Relaxed structures from a DFT study of an O vacancy holding one H in amorphous In-Sn-Zn oxide (In:Sn:Zn = 1:1:1)

They can include metastable forms and reference structures, such as a clean host or a free molecule. Learned potentials proposed many of the starting structures, and made any amorphous part.

A periodic cell (HIn20O89Sn20Zn20, net moment 1 μB), relaxed in HSE06:
150
Lattice="12.3666 0 0 0 12.3666 0 0 0 12.3666" pbc="T T T"
O 5.638 9.927 0.048
O 3.011 5.204 0.135
Zn 0.945 9.4 0.145
Zn 0.555 2.436 0.16
O 2.587 1.894 0.286
O 0.355 4.337 0.263
O 4.157 7.874 0.378
O 9.633 0.077 0.563
O 5.659 4.637 0.724
O 8.941 9.13 0.725
In 3.999 3.423 0.764
O 11.608 10.082 0.832
Zn 9.183 5.273 0.933
Sn 7.897 0.909 1.246
O 10.794 6.616 1.188
Sn 2.647 6.873 1.179
Zn 7.276 9.886 1.221
O 0.279 0.896 1.27
O 4.042 11.621 1.358
Sn 2.114 0.039 1.543
O 6.063 1.847 1.576
O 10.302 3.908 1.676
O 2.184 8.817 1.715
In 4.392 9.468 1.872
Sn 11.971 5.14 2.006
Zn 6.681 3.714 2.134
O 7.694 5.474 2.184
Zn 6.096 6.683 2.24
In 10.391 8.733 2.183
O 7.149 11.665 2.185
In 11.413 11.847 2.161
Zn 5.173 0.38 2.481
O 1.385 6.042 2.582
O 6.318 8.754 2.609
O 3.143 3.847 2.742
O 4.082 6.649 2.681
O 1.069 11.174 2.827
O 8.6 1.582 2.986
O 0.11 3.465 3.114
O 2.957 0.944 3.163
In 10.436 2.634 3.226
O 10.26 10.605 3.259
O 12.12 8.463 3.47
Zn 8.963 5.916 3.597
O 8.976 7.863 3.639
Sn 1.592 9.347 3.578
Sn 1.906 2.691 3.769
O 5.747 3.736 3.766
O 10.952 5.624 3.799
O 3.534 9.964 3.759
O 11.254 0.855 3.923
Sn 2.921 5.551 3.917
In 7.817 12.316 4.243
O 5.684 0.282 4.419
O 6.337 6.848 4.501
Sn 7.316 8.652 4.486
Zn 5.151 2.186 4.827
Zn 11.095 7.301 4.823
O 2.476 7.517 4.782
Zn 11.314 10.118 4.812
O 8.287 4.835 5.032
O 8.122 10.418 5.046
Zn 4.728 10.986 5.038
Zn 2.498 0.507 5.138
O 1.733 4.365 5.08
Zn 12.135 4.569 5.074
Sn 6.277 4.934 5.249
O 10.751 3.066 5.39
O 4.273 5.529 5.434
In 4.494 7.666 5.418
O 5.615 9.345 5.415
O 3.262 2.301 5.482
O 0.911 9.672 5.504
H 1.011 0.079 5.74
Sn 10.656 0.985 5.799
O 8.662 1.073 5.829
O 10.513 8.728 5.901
O 6.099 3.153 6.232
O 12.182 6.226 6.177
O 10.745 11.411 6.288
O 3.531 11.779 6.425
In 9.358 4.111 6.548
In 1.341 7.77 6.563
O 7.789 8.297 6.683
Sn 9.144 9.824 6.782
In 1.633 10.953 6.969
In 2.586 3.666 7.068
O 6.696 5.521 7.276
O 2.182 5.879 7.522
O 4.808 7.572 7.603
O 0.493 3.764 7.738
O 2.573 9.211 7.747
Zn 8.219 1.138 7.774
O 10.818 1.335 7.782
O 8.28 11.354 7.821
O 8.297 3.18 8.018
Sn 6.253 3.667 8.114
O 10.371 5.018 8.103
In 4.256 0.454 8.152
O 4.337 4.314 8.235
Sn 12.294 5.689 8.16
Sn 6.848 7.343 8.178
O 2.849 1.961 8.336
Zn 4.491 9.537 8.339
O 0.294 7.663 8.373
O 5.486 11.187 8.352
O 10.203 9.742 8.497
O 0.556 11.735 8.47
In 10.81 11.691 8.492
O 5.9 1.717 8.627
Sn 3.786 6.13 8.721
In 11.997 2.518 9.113
O 8.262 6.722 9.362
Zn 11.54 8.78 9.419
O 6.43 8.95 9.447
Sn 7.158 11.141 9.513
O 8.128 0.703 9.722
Zn 2.049 8.638 9.664
In 9.177 4.441 9.761
O 5.364 6.507 9.986
O 3.177 0.076 10.089
O 6.906 3.82 10.056
O 2.171 3.927 10.097
O 2.59 6.807 10.113
O 12.113 5.628 10.198
O 10.406 2.842 10.346
O 3.856 9.483 10.306
Sn 2.832 2.089 10.403
O 0.666 9.641 10.522
In 0.891 11.777 10.521
O 0.798 1.589 10.595
Sn 6.504 1.772 10.622
O 11.01 11.986 10.563
O 8.326 10.186 10.769
O 6.013 12.198 10.946
In 8.515 8.012 11.028
O 10.53 8.351 10.999
Zn 9.665 1.189 11.082
O 4.681 2.513 11.156
Sn 1.489 5.381 11.205
Sn 5.275 8.319 11.159
In 6.566 5.378 11.437
O 8.711 5.432 11.509
In 4.185 11.3 11.549
Zn 11.471 6.897 11.742
In 10.079 10.527 11.845
O 7.947 2.061 12
O 6.814 7.389 12.062
O 1.973 11.246 12.245
O 1.039 7.142 12.272

A periodic cell (HIn20O89Sn20Zn20, charge -1), relaxed in r2SCAN:
150
Lattice="12.3666 0 0 0 12.3666 0 0 0 12.3666" pbc="T T T"
O 3.18 5.261 0.129
O 5.636 9.961 0.066
O 1.975 10.963 0.102
O 2.74 2.109 0.174
O 1.082 7.06 0.159
Zn 0.883 9.166 0.172
O 0.63 4.154 0.398
O 9.703 0.212 0.547
In 4.394 3.437 0.531
O 5.966 4.782 0.574
O 4.366 7.751 0.608
O 8.916 9.255 0.725
O 11.615 10.047 0.898
Zn 9.159 5.27 0.991
Sn 7.985 1.206 1.204
O 10.796 6.642 1.151
Zn 7.282 10.058 1.216
O 0.525 0.781 1.279
O 10.539 3.906 1.264
O 5.979 1.943 1.366
Sn 2.746 6.754 1.415
O 4.139 11.718 1.371
Sn 1.506 2.53 1.734
Zn 6.06 6.717 1.676
O 2.27 8.698 1.908
In 4.391 9.54 1.918
Sn 2.151 11.867 1.942
Sn 12.076 5.283 2.022
In 11.322 11.925 2.083
Zn 6.787 3.831 2.217
O 7.728 5.647 2.172
In 10.341 8.7 2.177
O 7.397 11.899 2.198
O 3.163 3.569 2.285
Zn 5.362 0.446 2.415
O 8.315 2.62 2.571
O 6.292 8.881 2.55
O 1.518 5.82 2.781
O 4.181 6.362 2.826
O 2.482 1.161 3.029
O 0.145 3.394 2.987
O 0.717 11.012 3.043
In 10.292 2.981 3.193
O 10.167 10.609 3.303
O 10.356 0.896 3.396
O 12.039 8.304 3.512
O 3.242 10.466 3.524
Zn 8.924 6.114 3.624
O 8.842 7.994 3.571
O 5.455 3.867 3.734
O 10.856 5.459 3.667
Sn 1.511 9.237 3.732
Sn 3.402 4.755 3.824
In 8.598 12 4.05
O 5.543 0.258 4.286
Sn 7.135 8.697 4.442
O 6.285 6.88 4.611
Zn 11.219 9.933 4.848
Zn 2.426 1.455 4.909
Zn 5.442 2.04 4.904
O 8.327 4.85 4.919
Zn 11.206 7.03 4.879
O 2.417 7.789 4.915
O 2.085 3.674 5.041
Zn 0.192 4.233 5.029
Zn 4.545 11.105 4.957
O 8.019 10.341 5.136
Sn 6.335 4.99 5.243
O 5.33 9.342 5.198
O 10.876 3.164 5.26
In 4.389 7.525 5.459
O 4.251 5.394 5.559
O 0.738 9.74 5.599
Sn 10.978 0.908 5.675
O 8.877 0.999 5.653
H 1.489 0.388 5.754
O 10.433 8.436 5.885
O 3.874 1.949 6.095
O 6.441 3.162 6.084
O 0.001 5.951 6.058
O 10.603 11.16 6.314
In 9.468 4.101 6.425
In 1.255 7.816 6.665
O 3.596 11.362 6.658
O 7.608 8.306 6.76
Sn 9.125 9.655 6.799
In 1.545 11.169 6.897
In 2.717 3.58 7.12
O 6.752 5.531 7.259
Zn 8.482 1.049 7.596
O 2.152 5.757 7.59
O 0.515 3.558 7.678
O 4.67 7.578 7.67
In 4.257 0.626 7.82
O 10.575 1.19 7.849
O 8.328 11.272 7.848
O 8.424 3.134 7.914
O 2.313 9.286 7.869
Sn 6.371 3.64 8.01
O 10.387 5.05 8.056
Sn 0.001 5.468 8.139
Zn 4.228 9.805 8.092
O 4.46 4.292 8.198
Sn 6.686 7.341 8.235
O 2.684 1.903 8.445
O 0.12 7.45 8.359
O 5.907 1.747 8.531
O 5.412 11.279 8.473
In 10.723 11.515 8.484
O 0.486 11.991 8.489
O 10.145 9.524 8.572
In 12.227 1.965 8.842
Sn 3.698 6 8.871
O 8.036 6.627 9.525
Zn 11.564 8.648 9.488
Sn 7.127 11.208 9.485
O 8.144 0.755 9.605
In 9.272 4.223 9.633
O 6.557 8.954 9.604
Zn 2.103 8.78 9.764
O 7.059 3.829 9.957
O 2.428 4.155 10.04
O 5.301 6.524 10.042
O 2.522 6.931 10.162
O 3.033 0.086 10.285
O 10.609 2.727 10.348
O 12.132 5.418 10.326
O 3.873 9.515 10.351
Sn 6.545 1.789 10.52
Sn 2.771 2.157 10.465
O 0.596 9.657 10.548
O 0.778 1.639 10.646
O 11.039 11.937 10.559
In 0.946 11.809 10.681
O 8.375 10.418 10.798
In 8.417 8.301 10.856
Zn 9.654 1.058 10.951
O 4.751 2.595 10.956
O 10.473 8.287 11.039
O 6.076 12.259 11.014
In 6.895 5.499 11.209
Sn 5.243 8.324 11.216
Sn 1.583 5.46 11.291
O 9.17 5.32 11.434
Zn 10.941 6.511 11.528
In 4.217 11.37 11.568
O 8.048 2.155 11.84
Zn 11.435 3.354 11.913
In 10.146 10.535 11.875
O 6.899 7.426 12.088

A periodic cell (HIn20O89Sn20Zn20, charge -1), relaxed in HSE06:
150
Lattice="12.3666 0 0 0 12.3666 0 0 0 12.3666" pbc="T T T"
O 3.176 5.273 0.143
O 1.115 7.079 0.133
Zn 0.873 9.181 0.121
O 1.899 10.998 0.113
O 2.703 2.13 0.18
O 5.669 9.941 0.162
O 0.609 4.178 0.401
O 9.708 0.213 0.53
In 4.369 3.418 0.509
O 5.965 4.721 0.507
O 4.471 7.673 0.724
O 8.897 9.289 0.747
O 11.587 10.049 0.885
Zn 9.141 5.287 0.979
O 10.777 6.649 1.125
Sn 8.023 1.219 1.212
O 0.495 0.829 1.309
O 10.524 3.922 1.282
O 5.999 1.953 1.374
Sn 2.72 6.742 1.436
Zn 7.291 10.065 1.359
O 4.095 11.727 1.365
Zn 5.918 6.456 1.602
Sn 1.49 2.56 1.747
O 2.303 8.687 1.906
In 4.375 9.546 1.919
Sn 2.115 11.913 1.906
Sn 12.038 5.303 2.013
In 11.319 11.92 2.072
Zn 6.78 3.772 2.224
O 7.678 5.612 2.158
In 10.309 8.724 2.192
O 7.446 11.967 2.237
O 3.159 3.571 2.281
Zn 5.381 0.431 2.385
O 8.349 2.634 2.554
O 1.457 5.836 2.75
O 6.213 9.303 2.848
O 4.136 6.293 2.855
O 2.455 1.171 3.028
O 0.132 3.424 2.989
O 0.732 11.013 3.013
In 10.314 2.965 3.195
O 10.175 10.618 3.311
O 10.345 0.893 3.357
O 8.737 8.044 3.546
O 12.033 8.336 3.496
O 3.241 10.427 3.541
O 10.808 5.52 3.634
Zn 8.868 6.165 3.598
Sn 1.51 9.245 3.711
O 5.469 3.883 3.753
Sn 3.437 4.686 3.854
In 8.639 11.994 4.07
O 5.52 0.283 4.262
O 6.235 6.934 4.627
Sn 7.105 8.744 4.573
Zn 2.438 1.395 4.927
Zn 5.452 2.036 4.942
Zn 11.23 7.038 4.867
O 2.406 7.782 4.888
Zn 11.228 9.931 4.856
Zn 4.548 11.11 4.871
Zn 0.199 4.248 5.014
O 8.306 4.943 4.957
O 2.093 3.69 5.055
O 10.847 3.228 5.242
O 8.018 10.374 5.196
Sn 6.332 5.022 5.267
In 4.347 7.482 5.446
O 4.269 5.371 5.568
O 5.257 9.361 5.555
O 0.755 9.726 5.589
H 1.428 0.354 5.733
Sn 11.002 0.921 5.697
O 8.903 0.992 5.66
O 10.386 8.434 5.839
O 3.865 1.971 6.104
O 6.45 3.189 6.087
O 0.015 5.957 6.053
O 10.607 11.157 6.317
In 9.459 4.145 6.418
O 3.581 11.473 6.564
In 1.288 7.817 6.656
O 7.618 8.317 6.79
Sn 9.153 9.661 6.816
In 1.567 11.148 6.88
In 2.718 3.567 7.146
O 6.757 5.529 7.278
Zn 4.425 9.824 7.504
Zn 8.504 1.025 7.601
O 2.167 5.726 7.594
O 0.522 3.562 7.714
O 4.695 7.477 7.651
In 4.264 0.628 7.831
O 2.456 9.271 7.771
O 10.589 1.165 7.892
O 8.435 3.151 7.901
O 8.332 11.242 7.863
Sn 6.378 3.637 8.013
O 10.409 5.036 8.058
Sn 0.02 5.48 8.129
O 4.47 4.285 8.221
Sn 6.676 7.34 8.249
O 0.138 7.456 8.317
O 5.402 11.252 8.411
O 5.907 1.751 8.525
O 2.718 1.896 8.463
O 10.2 9.516 8.547
In 10.774 11.494 8.476
O 0.517 11.923 8.47
In 12.182 2.012 8.88
Sn 3.723 6.002 8.859
O 8.035 6.642 9.513
Zn 11.611 8.647 9.496
Sn 7.101 11.172 9.456
O 8.118 0.735 9.59
In 9.279 4.202 9.617
O 6.529 8.948 9.619
Zn 2.248 8.827 9.685
O 7.062 3.805 9.95
O 2.421 4.118 10.087
O 5.3 6.531 10.069
O 2.524 6.915 10.114
O 3.035 0.076 10.325
O 12.158 5.446 10.306
O 10.602 2.727 10.369
Sn 6.534 1.753 10.506
Sn 2.757 2.13 10.475
O 0.676 9.633 10.49
O 11.042 11.904 10.549
O 0.777 1.593 10.614
O 3.831 9.468 10.636
In 0.958 11.781 10.642
In 8.418 8.308 10.839
O 8.381 10.402 10.752
Zn 9.641 1.026 10.92
O 4.746 2.529 10.976
O 10.465 8.29 11.022
O 6.05 12.214 10.954
In 6.907 5.495 11.16
Sn 1.599 5.475 11.281
Sn 5.282 8.314 11.291
O 9.168 5.29 11.41
Zn 10.937 6.514 11.505
In 4.222 11.345 11.588
O 8.024 2.099 11.825
Zn 11.405 3.372 11.944
In 10.113 10.544 11.879
O 6.944 7.398 12.07

A periodic cell (In20O90Sn20Zn20), relaxed in r2SCAN:
150
Lattice="12.3666 0 0 0 12.3666 0 0 0 12.3666" pbc="T T T"
O 5.601 9.977 0.089
O 2.686 2.163 0.155
O 3.17 5.267 0.169
O 1.049 7.088 0.151
Zn 0.848 9.157 0.175
O 1.974 10.935 0.157
O 0.593 4.129 0.366
In 4.383 3.435 0.554
O 5.976 4.754 0.587
O 4.315 7.763 0.624
O 9.688 0.185 0.656
O 8.873 9.244 0.694
O 11.574 10.044 0.895
Zn 9.125 5.225 0.988
O 0.544 0.74 1.242
Sn 7.928 1.132 1.224
O 10.768 6.635 1.185
Zn 7.246 10.016 1.259
O 5.969 1.942 1.443
Sn 2.698 6.765 1.435
O 4.131 11.755 1.398
O 10.444 3.934 1.47
Zn 6.018 6.599 1.712
Sn 1.51 2.496 1.79
O 2.233 8.693 1.932
In 4.38 9.522 1.932
Sn 12.012 5.204 2.019
Sn 2.15 11.829 2.006
In 11.34 11.903 2.095
O 7.716 5.557 2.239
In 10.316 8.681 2.154
O 7.35 11.844 2.236
O 3.196 3.502 2.322
Zn 6.841 3.734 2.256
Zn 5.336 0.433 2.491
O 6.278 8.879 2.588
O 8.338 2.368 2.725
O 1.466 5.796 2.729
O 4.175 6.358 2.816
O 0.149 3.352 2.998
O 2.396 1.105 3.139
O 0.692 10.99 3.103
In 10.322 2.896 3.25
O 10.087 10.649 3.264
O 11.999 8.346 3.516
O 3.23 10.454 3.509
Zn 8.989 6.07 3.625
O 8.843 7.958 3.56
O 10.708 0.856 3.67
O 5.494 3.877 3.732
Sn 3.416 4.764 3.815
O 10.949 5.457 3.798
Sn 1.502 9.202 3.758
In 8.549 12.02 4.07
O 5.582 0.263 4.36
Sn 7.147 8.692 4.458
O 6.304 6.881 4.643
Zn 11.207 9.974 4.784
Zn 5.397 2.093 4.853
O 8.395 4.814 4.947
Zn 11.216 7.096 4.906
O 2.441 7.769 4.92
O 2.039 3.925 5.01
Zn 0.162 4.353 5.022
Zn 4.531 11.085 4.96
Zn 2.339 1.165 5.072
O 8.033 10.343 5.146
Sn 6.388 4.984 5.245
O 5.326 9.349 5.227
O 10.943 3.041 5.343
In 4.407 7.511 5.504
O 4.305 5.376 5.567
O 0.715 9.671 5.62
Sn 10.963 0.923 5.726
O 8.879 1.006 5.658
O 10.412 8.525 5.859
O 3.807 2.096 6.008
O 0.641 0.834 6.096
O 6.442 3.154 6.084
O 12.344 6.047 6.135
O 10.75 11.3 6.243
O 3.19 11.861 6.206
In 9.535 4.094 6.466
In 1.32 7.793 6.71
O 7.63 8.336 6.776
Sn 9.139 9.695 6.801
In 1.405 11.11 6.925
In 2.783 3.744 6.98
O 6.797 5.537 7.264
In 4.245 0.681 7.639
Zn 8.469 1.1 7.598
O 0.617 3.663 7.584
O 2.205 5.857 7.608
O 4.683 7.572 7.705
O 10.725 1.262 7.772
O 2.399 9.363 7.848
O 8.337 11.3 7.803
O 8.439 3.126 7.918
Sn 6.39 3.652 8.004
O 10.39 5.074 8.094
O 4.481 4.296 8.206
Sn 0.006 5.493 8.175
Sn 6.688 7.355 8.222
O 5.329 11.276 8.202
In 0.435 1.71 8.276
Zn 4.323 9.63 8.311
O 2.669 1.935 8.393
O 0.194 7.483 8.45
O 5.871 1.748 8.486
O 10.259 9.64 8.498
In 10.689 11.64 8.55
O 0.501 11.9 8.607
Sn 3.686 5.95 8.972
Sn 7.048 11.168 9.384
O 8.001 6.705 9.547
Zn 11.553 8.687 9.51
O 6.419 9.029 9.541
O 8.121 0.725 9.568
In 9.284 4.212 9.683
Zn 2.043 8.801 9.746
O 7.055 3.81 9.96
O 2.506 4.237 10.05
O 5.289 6.532 10.087
O 2.535 6.981 10.213
O 12.146 5.359 10.34
O 2.928 0.134 10.374
O 0.742 1.797 10.434
Sn 2.786 2.199 10.45
O 3.84 9.533 10.37
Sn 6.514 1.746 10.464
O 10.44 2.734 10.461
O 0.578 9.695 10.58
O 11.011 11.984 10.636
O 8.365 10.391 10.689
In 0.885 11.858 10.797
O 5.964 12.197 10.84
In 8.4 8.288 10.937
Zn 9.631 1.102 11.005
O 4.75 2.567 10.978
O 10.462 8.266 11.03
In 6.871 5.497 11.213
Sn 1.589 5.504 11.325
Sn 5.203 8.328 11.253
Zn 11.967 3.167 11.389
O 9.098 5.396 11.449
Zn 10.926 6.489 11.559
In 4.144 11.379 11.607
O 7.951 2.036 11.855
In 10.084 10.557 11.884
O 6.85 7.431 12.117

A periodic cell (HIn20O89Sn20Zn20, charge +1), relaxed in r2SCAN:
150
Lattice="12.3666 0 0 0 12.3666 0 0 0 12.3666" pbc="T T T"
O 3.124 5.21 0.136
O 1.036 7.059 0.126
Zn 0.835 9.124 0.13
O 5.613 9.949 0.077
O 1.969 10.868 0.143
O 2.659 2.145 0.172
O 0.509 4.201 0.372
O 9.67 0.218 0.56
In 4.347 3.387 0.565
O 5.931 4.723 0.595
O 4.399 7.682 0.638
O 8.869 9.3 0.695
O 11.578 10.069 0.833
Zn 9.1 5.395 1.027
O 0.54 0.711 1.186
Sn 7.951 1.195 1.23
O 10.756 6.68 1.162
Zn 7.26 10.075 1.295
O 5.961 1.933 1.397
O 10.419 3.972 1.355
Sn 2.711 6.722 1.392
O 4.112 11.72 1.368
Zn 5.914 6.509 1.708
Sn 1.466 2.488 1.772
O 2.272 8.657 1.872
In 4.367 9.511 1.896
Sn 12.04 5.305 2.033
Sn 2.132 11.795 1.964
In 10.317 8.723 2.14
In 11.342 11.913 2.055
Zn 6.814 3.782 2.235
O 7.66 5.64 2.223
O 7.382 11.946 2.316
Zn 5.359 0.41 2.408
O 3.152 3.485 2.358
O 8.314 2.534 2.656
O 6.25 9.12 2.681
O 1.487 5.826 2.758
O 4.16 6.308 2.799
O 0.106 3.394 2.954
O 0.686 10.936 3.048
O 2.287 1.071 3.101
In 10.286 2.974 3.24
O 10.18 10.619 3.282
O 10.536 0.895 3.475
O 8.811 8.042 3.529
O 12.009 8.276 3.466
O 3.209 10.411 3.503
Zn 8.912 6.171 3.635
O 5.486 3.885 3.731
O 10.861 5.468 3.705
Sn 1.493 9.148 3.687
Sn 3.382 4.756 3.856
In 8.749 12.047 4.087
O 5.094 0.387 4.282
Sn 7.145 8.764 4.482
O 6.308 6.935 4.598
Zn 3.029 1.043 4.806
Zn 11.231 9.941 4.82
Zn 5.501 2.158 4.867
O 8.366 4.878 4.911
Zn 11.177 7.066 4.875
O 2.475 7.74 4.853
Zn 4.508 10.998 4.94
Zn 0.164 4.315 5.007
O 2.037 3.912 5.092
Sn 6.374 5.029 5.223
O 8.04 10.416 5.152
O 10.932 3.152 5.29
O 5.344 9.369 5.371
In 4.426 7.523 5.491
O 4.328 5.409 5.556
O 0.723 9.596 5.578
Sn 11.199 0.94 5.701
O 9.055 1.053 5.68
O 10.396 8.481 5.845
O 3.919 2.128 6.112
O 6.562 3.177 6.056
O 12.343 6.03 6.079
O 3.167 11.89 6.184
O 10.714 11.209 6.327
In 9.448 4.034 6.407
In 1.361 7.686 6.626
O 7.64 8.337 6.76
Sn 9.151 9.701 6.787
In 1.55 10.886 6.906
In 2.641 3.577 7.106
O 6.776 5.521 7.255
Zn 8.535 1.108 7.586
O 2.166 5.797 7.594
In 4.233 0.659 7.717
O 0.484 3.66 7.73
O 4.703 7.524 7.702
O 2.484 9.233 7.81
O 8.333 11.321 7.804
O 10.677 1.239 7.877
O 8.422 3.149 7.952
Sn 6.344 3.63 7.982
O 10.368 5.059 8.019
Sn 12.325 5.569 8.141
O 4.428 4.249 8.195
Sn 6.722 7.326 8.205
O 5.314 11.255 8.227
Zn 4.408 9.552 8.322
H 1.282 0.421 8.427
O 2.596 1.808 8.417
O 0.197 7.543 8.368
O 5.882 1.734 8.495
O 10.195 9.605 8.539
In 10.67 11.603 8.498
O 0.724 11.969 8.474
Sn 3.695 5.946 8.914
In 11.969 2.357 9.037
Sn 7.058 11.203 9.375
O 8.052 6.632 9.518
Zn 11.56 8.696 9.482
O 6.455 8.981 9.52
O 8.121 0.754 9.579
In 9.162 4.42 9.599
Zn 2.063 8.743 9.737
O 7.001 3.837 9.95
O 2.4 4.139 10.018
O 5.293 6.502 10.079
O 2.516 6.909 10.184
O 12.089 5.452 10.288
O 2.929 0.079 10.389
O 10.434 2.85 10.429
O 3.859 9.473 10.36
Sn 6.5 1.772 10.483
Sn 2.724 2.142 10.454
O 0.602 9.715 10.501
O 11.029 11.989 10.548
O 0.715 1.652 10.588
O 8.345 10.405 10.681
O 5.979 12.207 10.843
In 8.405 8.302 10.883
In 0.882 11.854 10.886
Zn 9.571 1.09 10.964
O 4.708 2.541 10.975
O 10.461 8.315 11.018
In 6.836 5.473 11.245
Sn 5.238 8.294 11.246
Sn 1.533 5.43 11.285
O 9.136 5.367 11.474
Zn 10.96 6.561 11.547
In 4.174 11.342 11.581
O 7.968 2.105 11.847
In 10.073 10.577 11.842
Zn 11.211 3.486 12.015
O 6.905 7.416 12.073

A periodic cell (HIn20O89Sn20Zn20, charge +1), relaxed in HSE06:
150
Lattice="12.3666 0 0 0 12.3666 0 0 0 12.3666" pbc="T T T"
O 1.05 7.073 0.011
O 3.126 5.201 0.148
O 5.599 9.935 0.082
O 1.933 10.932 0.145
O 2.626 2.129 0.197
Zn 0.869 9.214 0.172
O 0.516 4.209 0.391
O 9.644 0.203 0.542
In 4.333 3.316 0.585
O 5.853 4.701 0.645
O 4.381 7.673 0.637
O 8.877 9.266 0.7
O 11.547 10.088 0.828
Zn 9.138 5.464 0.975
Sn 7.944 1.189 1.233
O 10.794 6.703 1.171
O 0.515 0.755 1.255
Zn 7.258 10.043 1.289
O 5.957 1.923 1.428
O 10.423 4.003 1.369
Sn 2.691 6.708 1.385
O 4.095 11.705 1.363
Zn 5.888 6.488 1.743
Sn 1.454 2.508 1.8
O 2.235 8.644 1.841
In 4.354 9.498 1.881
Sn 2.12 11.835 1.95
In 11.328 11.923 2.047
Sn 12.011 5.287 2.059
Zn 6.817 3.788 2.243
O 7.666 5.637 2.188
In 10.313 8.755 2.175
O 7.397 11.951 2.321
Zn 5.365 0.378 2.412
O 3.131 3.511 2.368
O 8.324 2.548 2.62
O 1.43 5.868 2.711
O 6.233 9.124 2.68
O 4.114 6.306 2.815
O 0.097 3.404 2.978
O 0.704 10.942 3.023
O 2.318 1.086 3.095
In 10.277 2.971 3.244
O 10.193 10.637 3.286
O 10.499 0.903 3.45
O 8.801 8.046 3.523
O 12.014 8.319 3.479
O 3.217 10.379 3.485
Zn 8.88 6.163 3.619
O 10.835 5.502 3.705
Sn 1.497 9.163 3.675
O 5.49 3.906 3.764
Sn 3.436 4.729 3.886
In 8.766 12.047 4.101
O 5.095 0.398 4.288
Sn 7.148 8.768 4.469
O 6.313 6.936 4.57
Zn 3.033 1.024 4.814
O 2.474 7.764 4.846
Zn 11.256 9.961 4.835
Zn 5.505 2.163 4.9
Zn 11.185 7.08 4.876
Zn 4.516 10.994 4.924
Zn 0.177 4.312 5.034
O 8.357 4.928 4.972
O 2.064 3.946 5.119
O 8.038 10.417 5.131
O 10.9 3.193 5.285
Sn 6.378 5.055 5.263
O 5.358 9.366 5.344
In 4.43 7.543 5.433
O 4.348 5.444 5.563
O 0.754 9.608 5.582
Sn 11.185 0.96 5.711
O 9.046 1.064 5.686
O 10.391 8.5 5.828
O 3.905 2.13 6.12
O 6.543 3.207 6.085
O 12.336 6.035 6.101
O 3.18 11.878 6.181
O 10.668 11.234 6.297
In 9.463 4.08 6.441
In 1.368 7.668 6.608
O 7.646 8.351 6.727
Sn 9.15 9.713 6.763
In 1.618 10.836 6.929
In 2.629 3.553 7.153
O 6.739 5.543 7.288
Zn 8.526 1.139 7.595
O 2.175 5.796 7.581
O 4.735 7.525 7.643
In 4.248 0.662 7.705
O 0.485 3.669 7.755
O 2.525 9.19 7.821
O 8.325 11.296 7.806
O 10.676 1.254 7.903
O 8.418 3.206 7.973
Sn 6.331 3.649 8.005
O 10.397 5.052 8.064
O 4.407 4.26 8.216
Sn 12.343 5.58 8.168
Sn 6.754 7.367 8.195
O 5.318 11.285 8.227
H 1.249 0.39 8.395
O 2.611 1.762 8.422
O 0.238 7.546 8.368
Zn 4.441 9.566 8.378
O 0.718 11.926 8.428
O 5.88 1.748 8.485
O 10.228 9.627 8.483
In 10.648 11.617 8.469
Sn 3.773 6.037 8.782
In 11.954 2.383 9.062
O 8.126 6.714 9.441
Zn 11.562 8.722 9.432
O 6.34 9.015 9.444
Sn 7.066 11.153 9.372
O 8.112 0.725 9.57
In 9.138 4.482 9.628
Zn 2.068 8.664 9.742
O 6.938 3.815 9.954
O 2.315 3.985 10.036
O 5.332 6.521 10.034
O 2.581 6.822 10.139
O 12.153 5.492 10.302
O 2.924 0.028 10.393
O 3.831 9.445 10.409
O 0.697 1.558 10.55
Sn 6.485 1.734 10.46
Sn 2.703 2.062 10.472
O 10.431 2.886 10.451
O 0.631 9.682 10.499
O 10.999 11.947 10.524
O 8.325 10.265 10.652
In 0.867 11.798 10.818
O 5.991 12.165 10.826
Zn 9.561 1.097 10.957
O 4.688 2.444 11.01
In 8.485 8.161 10.956
O 10.519 8.339 11.015
Sn 1.603 5.352 11.25
Sn 5.246 8.291 11.241
In 6.727 5.411 11.287
O 8.857 5.321 11.482
In 4.186 11.331 11.581
Zn 11.476 6.866 11.697
O 7.923 2.051 11.838
In 10.037 10.56 11.822
Zn 11.221 3.522 12.028
O 6.874 7.398 12.045
